Relaxed structures from a DFT study of the aqueous cleavage of the B-O bond of B(OH)2-OSi(OH)3 (a cluster model of borosilicate glass) by HF with acetic acid; 3 further explicit waters, its parts already together

They can include metastable forms and fragments. Learned potentials proposed many of the starting structures.

The reactants' complex (1 B, 2 C, 1 F, 16 H, 11 O and 1 Si atoms, singlet), relaxed in B3LYP-D4 in a continuum of water:
32
pbc="F F F"
O 3.558 -0.021 -0.387
Si 2.18 -0.224 0.471
O 1.625 -1.718 0.126
O 2.486 -0.108 2.063
O 1.028 0.862 0.046
B 0.911 2.232 0.086
O 2.05 2.986 0.222
O -0.31 2.832 -0.013
F 0.442 0.967 3.391
C -2.241 0.587 -2.435
C -2.077 0.029 -1.056
O -2.137 0.722 -0.039
O -1.825 -1.266 -1.026
O 0.625 -2.175 -2.297
O -1.485 -0.081 2.483
O -0.834 -2.339 1.177
H 4.005 0.838 -0.344
H 1.335 -1.902 -0.814
H 1.775 0.275 2.63
H 1.879 3.94 0.255
H -1.74 0.304 1.608
H -1.235 -1.005 2.234
H -2.781 1.54 -2.401
H -1.23 0.765 -2.84
H -2.746 -0.132 -3.093
H -0.281 -1.861 -2.113
H 0.962 -1.582 -2.986
H -1.573 -1.622 -0.116
H -1.045 2.184 -0.056
H -0.427 0.512 2.974
H -1.005 -3.278 1.346
H 0.112 -2.262 0.904

The products' complex (1 B, 2 C, 1 F, 16 H, 11 O and 1 Si atoms, singlet), relaxed in B3LYP-D4 in a continuum of water:
32
pbc="F F F"
O 2.822 -1.591 0.01
Si 1.761 -0.603 0.753
O 0.512 -1.527 1.266
O 2.51 0.162 2.009
O 1.266 0.64 -0.179
B -1.063 2.556 0.252
O -0.281 3.182 1.153
O -1.745 1.387 0.389
F -1.227 3.181 -0.944
C -1.808 -1.666 -3.425
C -1.365 -0.694 -2.375
O -2.338 -0.246 -1.61
O -0.191 -0.343 -2.231
O 1.961 -2.126 -2.508
O -1.312 0.019 2.619
O 0.616 1.78 3.295
H 2.59 -1.849 -0.922
H -0.205 -1.074 1.771
H 3.008 -0.371 2.647
H -0.034 2.677 1.968
H -1.63 0.896 1.25
H -0.72 0.63 3.119
H -2.199 -2.569 -2.93
H -2.631 -1.229 -4.01
H -0.972 -1.932 -4.08
H 1.199 -1.511 -2.584
H 2.583 -1.841 -3.196
H 0.646 0.403 -0.908
H -2.021 0.383 -0.893
H -2.023 -0.251 3.22
H 0.887 2.238 4.105
H 1.405 1.29 2.969

An intermediate (1 B, 2 C, 1 F, 16 H, 11 O and 1 Si atoms, singlet), relaxed in B3LYP-D4 in a continuum of water:
32
pbc="F F F"
O 3.604 -1.031 -0.076
Si 2.128 -0.782 0.593
O 1.061 -1.683 -0.266
O 2.155 -1.357 2.124
O 1.768 0.785 0.532
B 0.957 1.873 0.949
O 0.559 2.657 -0.205
O -0.367 1.4 1.623
F 1.592 2.655 1.942
C -2.604 -0.204 -2.388
C -1.83 0.62 -1.409
O -2.075 0.615 -0.196
O -0.842 1.316 -1.929
O 0.867 -0.886 -2.834
O -0.326 -0.739 3.11
O -1.439 -1.978 0.989
H 4.337 -0.461 0.199
H 0.956 -1.435 -1.224
H 1.345 -1.199 2.661
H 0.095 3.471 0.043
H -0.315 0.653 2.302
H -0.748 -0.788 3.981
H -2.666 0.295 -3.364
H -2.06 -1.154 -2.525
H -3.602 -0.427 -1.993
H 0.425 -0.02 -2.758
H 1.753 -0.687 -3.174
H -0.312 1.85 -1.234
H -1.054 1.125 0.937
H -0.863 -1.293 2.481
H -1.915 -1.215 0.613
H -0.586 -1.975 0.498

An intermediate (1 B, 2 C, 1 F, 16 H, 11 O and 1 Si atoms, singlet), relaxed in B3LYP-D4 in a continuum of water:
32
pbc="F F F"
O 2.04 -1.434 1.605
Si 0.677 -1.226 0.702
O -0.135 -2.634 0.477
O 1.142 -0.755 -0.796
O -0.168 -0.142 1.523
B -1.16 0.871 1.259
O -2.446 0.455 1.754
O -0.668 2.14 1.83
F -1.258 1.084 -0.214
C -2.706 -2.039 -3.621
C -1.86 -1.215 -2.699
O -2.558 -0.557 -1.788
O -0.634 -1.153 -2.771
O 3.045 0.83 2.814
O 1.77 2.574 1.4
O 2.153 1.777 -1.017
H 2.694 -2.09 1.318
H -0.668 -2.984 1.208
H 0.473 -0.836 -1.525
H -3.113 1.149 1.658
H -1.259 2.887 1.659
H 0.747 2.429 1.572
H -3.444 -1.393 -4.12
H -2.081 -2.547 -4.365
H -3.266 -2.781 -3.03
H 2.791 0.835 3.75
H 2.727 -0.034 2.459
H 3.091 1.73 -1.259
H -1.988 0.014 -1.205
H 2.274 1.912 1.995
H 1.952 2.29 0.432
H 1.835 0.84 -1.002

An intermediate (1 B, 2 C, 1 F, 16 H, 11 O and 1 Si atoms, singlet), relaxed in B3LYP-D4 in a continuum of water:
32
pbc="F F F"
O 3.119 -0.225 1.01
Si 1.594 -0.763 1.045
O 1.495 -2.23 0.374
O 1.024 -0.777 2.564
O 0.603 0.263 0.128
B -0.026 1.699 0.492
O 0.66 2.213 1.632
O -1.442 1.486 0.621
F 0.248 2.482 -0.636
C -2.61 -1.036 -3.273
C -1.91 -0.426 -2.101
O -2.627 0.409 -1.399
O -0.726 -0.687 -1.828
O 1.286 -2.532 -2.27
O -1.652 -0.276 2.773
O 3.374 2.34 1.743
H 3.309 0.715 1.284
H 1.522 -2.354 -0.615
H 0.05 -0.673 2.7
H 0.292 1.913 2.476
H -1.642 0.907 1.391
H -1.923 0.108 3.623
H -1.995 -1.822 -3.727
H -3.584 -1.44 -2.958
H -2.806 -0.244 -4.014
H 0.535 -1.906 -2.358
H 1.999 -2.152 -2.807
H 0.074 -0.141 -0.655
H -2.123 0.825 -0.603
H -2.238 -1.039 2.643
H 3.728 2.906 1.04
H 2.393 2.456 1.703

A reactant or product on its own (2 C, 1 F, 11 H and 5 O atoms, singlet), relaxed in B3LYP-D4 in a continuum of water:
19
pbc="F F F"
C -0.585 1.758 2.837
C -0.609 1.085 1.495
O -0.098 1.577 0.488
O -1.231 -0.077 1.497
F 0.904 -3.042 -0.808
O 0.089 0.567 -2.028
O 2.039 -1.274 -2.01
O -1.376 -1.406 -0.744
H -0.041 2.707 2.784
H -0.111 1.09 3.573
H -1.619 1.935 3.174
H -0.69 -2.103 -0.706
H 1.415 -2.31 -1.3
H 0.021 1.011 -1.146
H -0.025 1.256 -2.7
H 2.805 -0.931 -1.523
H 1.387 -0.522 -2.058
H -1.246 -0.543 0.59
H -1.031 -0.777 -1.414
